Relaxed structures: CdGeTeO6

In CdGeTeO6, one O atom in 18 was replaced by N or F. All runs used one cell of 27 atoms, in which the atoms and the lattice relaxed.

CdGeTeO6 (P312), relaxed in r2SCAN+D3(BJ)-ATM:
{"group": "P312", "cell": {"a": 5.043, "c": 4.851}, "sites": [["Cd", "1a", 0, 0, 0], ["Ge", "1f", "2/3", "1/3", 0.5], ["O", "6l", 0.3731, 0.0045, 0.2826], ["Te", "1d", "1/3", "2/3", 0.5]]}

N substituting for O in CdGeTeO6 (P312), 1 in 18, spin-polarized, relaxed in r2SCAN:
27
Lattice="2.5423 4.3875 4.8822 5.0712 0.0039 -4.8788 -2.5325 4.3784 -4.8791" pbc="T T T"
O 4.141 1.648 -6.253
O -0.708 4.338 -6.307
O 4.172 7.192 -6.297
N 1.683 5.956 -6.225
Cd -2.527 4.377 -4.881
Cd 2.553 4.356 -4.85
O 0.914 1.645 -3.492
O 3.485 2.778 -3.495
O 0.641 4.353 -3.495
O 5.724 4.379 -3.487
O 3.481 6.03 -3.495
O 0.978 7.119 -3.545
Ge 2.541 7.303 -2.451
Te 2.516 1.462 -2.441
Ge -0.009 2.931 -2.427
Ge 5.083 2.944 -2.432
Te 0.011 5.845 -2.449
Te 5.074 5.86 -2.425
O 1.574 2.767 -1.369
O -0.634 4.375 -1.374
O 4.421 4.376 -1.369
O 1.624 6.012 -1.405
O 4.106 7.15 -1.374
Cd 2.522 4.41 0.009
O 0.914 1.629 1.397
O 5.745 4.374 1.391
O 0.962 7.157 1.399

N substituting for O in CdGeTeO6 (P312), 1 in 18, spin-polarized, relaxed in PBEsol:
27
Lattice="2.5496 4.4061 4.8566 5.0888 0.0012 -4.8524 -2.5385 4.3893 -4.8473" pbc="T T T"
O -0.709 4.344 -6.255
O 4.16 1.648 -6.2
N 1.696 5.97 -6.179
O 4.188 7.212 -6.244
Cd 2.557 4.379 -4.832
O 0.916 1.647 -3.483
O 3.493 2.799 -3.489
O 0.645 4.363 -3.487
O 5.746 4.39 -3.477
O 3.492 6.049 -3.487
O 0.985 7.139 -3.542
Te 2.529 1.47 -2.424
Ge -0.007 2.937 -2.409
Ge 5.095 2.953 -2.414
Te 0.012 5.86 -2.43
Te 5.092 5.878 -2.407
Ge 2.553 7.326 -2.433
O 1.634 6.031 -1.379
O 1.578 2.777 -1.341
O -0.634 4.383 -1.345
O 4.436 4.388 -1.34
O 4.119 7.173 -1.347
Cd 2.532 4.425 0.012
Cd 0.018 8.791 0.005
O 0.908 1.631 1.379
O 5.77 4.391 1.371
O 0.968 7.185 1.382

N substituting for O in CdGeTeO6 (P312), 1 in 18, spin-polarized, relaxed in r2SCAN+D3(BJ)-ATM:
27
Lattice="2.5392 4.3807 4.856 5.0639 0.0049 -4.8528 -2.5298 4.374 -4.8549" pbc="T T T"
O -0.709 4.334 -6.271
O 4.165 7.185 -6.261
O 4.134 1.648 -6.215
N 1.681 5.949 -6.189
Cd -2.524 4.373 -4.856
Cd 2.55 4.351 -4.825
O 0.913 1.644 -3.479
O 3.48 2.774 -3.481
O 0.639 4.348 -3.483
O 5.715 4.373 -3.473
O 3.476 6.023 -3.483
O 0.977 7.11 -3.535
Te 2.512 1.461 -2.427
Ge -0.009 2.928 -2.415
Ge 5.076 2.941 -2.419
Te 0.01 5.838 -2.438
Te 5.066 5.853 -2.413
Ge 2.537 7.294 -2.44
O 1.571 2.765 -1.357
O -0.634 4.37 -1.363
O 4.415 4.37 -1.357
O 1.622 6.005 -1.395
O 4.099 7.141 -1.364
Cd 2.518 4.404 0.009
O 0.913 1.626 1.385
O 5.738 4.368 1.379
O 0.961 7.147 1.385

F substituting for O in CdGeTeO6 (P312), 1 in 18, relaxed in r2SCAN:
27
Lattice="2.5865 4.3961 4.8338 5.0898 0.0469 -4.8326 -2.5658 4.4541 -4.8959" pbc="T T T"
O -0.791 4.358 -6.268
O 4.189 7.344 -6.327
O 4.118 1.755 -6.211
F 1.914 6.2 -6.106
Cd 2.623 4.34 -4.779
O 0.977 7.188 -3.585
O 0.885 1.688 -3.503
O 0.635 4.412 -3.539
O 5.786 4.484 -3.516
O 3.501 6.076 -3.504
O 3.596 2.797 -3.402
Ge 5.187 3.046 -2.474
Te 0.009 5.92 -2.499
Ge 2.537 7.366 -2.484
Te 2.441 1.458 -2.414
Ge -0.053 3.002 -2.448
Te 5.109 5.956 -2.443
O 1.624 6.055 -1.45
O 1.482 2.869 -1.365
O 4.489 4.441 -1.392
O -0.703 4.467 -1.433
O 4.125 7.252 -1.4
Cd 2.568 4.427 -0.053
Cd 7.627 4.453 0.024
O 0.966 7.22 1.332
O 0.945 1.646 1.36
O 5.756 4.338 1.358

F substituting for O in CdGeTeO6 (P312), 1 in 18, relaxed in PBEsol:
27
Lattice="2.5838 4.4032 4.8227 5.0914 0.0442 -4.8227 -2.5778 4.4811 -4.8949" pbc="T T T"
O 4.149 7.36 -6.297
O 4.128 1.757 -6.191
O -0.775 4.406 -6.242
F 1.82 6.2 -6.122
Cd 2.618 4.36 -4.77
O 0.964 7.235 -3.582
O 0.871 1.695 -3.521
O 0.639 4.431 -3.542
O 5.787 4.494 -3.528
O 3.486 6.098 -3.511
O 3.593 2.807 -3.426
Ge 5.184 3.057 -2.485
Te -0.003 5.946 -2.496
Ge 2.532 7.399 -2.477
Te 2.445 1.466 -2.431
Ge -0.052 3.015 -2.447
Te 5.104 5.974 -2.441
O 1.501 2.876 -1.363
O 4.477 4.444 -1.386
O -0.709 4.479 -1.419
O 1.613 6.094 -1.428
O 4.12 7.277 -1.384
Cd 2.561 4.443 -0.063
Cd 7.638 4.448 0.015
O 0.938 1.644 1.346
O 5.777 4.343 1.349
O 0.958 7.249 1.314

F substituting for O in CdGeTeO6 (P312), 1 in 18, relaxed in r2SCAN+D3(BJ)-ATM:
27
Lattice="2.583 4.3908 4.8075 5.0837 0.0475 -4.8073 -2.5608 4.4472 -4.8688" pbc="T T T"
O 4.187 7.335 -6.29
O 4.114 1.754 -6.174
O -0.791 4.348 -6.229
F 1.918 6.192 -6.066
Cd 2.618 4.333 -4.754
O 0.977 7.177 -3.572
O 0.887 1.686 -3.486
O 0.635 4.405 -3.526
O 5.779 4.479 -3.503
O 3.498 6.069 -3.492
O 3.592 2.792 -3.386
Ge 5.181 3.043 -2.462
Te 0.011 5.911 -2.486
Ge 2.534 7.356 -2.472
Te 2.441 1.456 -2.395
Ge -0.051 2.998 -2.436
Te 5.103 5.949 -2.432
O 1.48 2.867 -1.352
O 4.485 4.436 -1.381
O -0.702 4.46 -1.422
O 1.625 6.045 -1.439
O 4.12 7.243 -1.39
Cd 2.569 4.422 -0.051
Cd 7.615 4.451 0.024
O 0.944 1.645 1.347
O 5.746 4.334 1.346
O 0.966 7.21 1.319
